Relaxed crystal structures

Ag2CdSiTeSe3 (Cm), relaxed in r2SCAN:
{"group": "Cm", "cell": {"a": 8.499, "b": 8.332, "c": 7.383, "beta": 124.12}, "sites": [["Ag", "4b", 0, 0.2312, 0], ["Cd", "2a", 0.4808, 0, 0.483], ["Si", "2a", 0.9692, 0, 0.4792], ["Te", "2a", 0.3274, 0, 0.7377], ["Se", "2a", 0.8626, 0, 0.7029], ["Se", "4b", 0.3699, 0.2792, 0.2533]]}

Ag2ZnSiTeSe3 (Cm), relaxed in r2SCAN:
{"group": "Cm", "cell": {"a": 8.134, "b": 7.944, "c": 7.48, "beta": 122.49}, "sites": [["Ag", "4b", 0, 0.2269, 0], ["Zn", "2a", 0.4906, 0, 0.4825], ["Si", "2a", 0.9777, 0, 0.481], ["Te", "2a", 0.3447, 0, 0.726], ["Se", "2a", 0.8529, 0, 0.6918], ["Se", "4b", 0.3799, 0.2653, 0.265]]}

Cu2CdSiSe4 (P-42m), relaxed in r2SCAN:
{"group": "P-42m", "cell": {"a": 5.684, "c": 5.575}, "sites": [["Cu", "2e", 0.5, 0, 0], ["Cd", "1b", 0.5, 0.5, 0.5], ["Si", "1c", 0, 0, 0.5], ["Se", "4n", 0.2273, 0.2273, 0.2425]]}
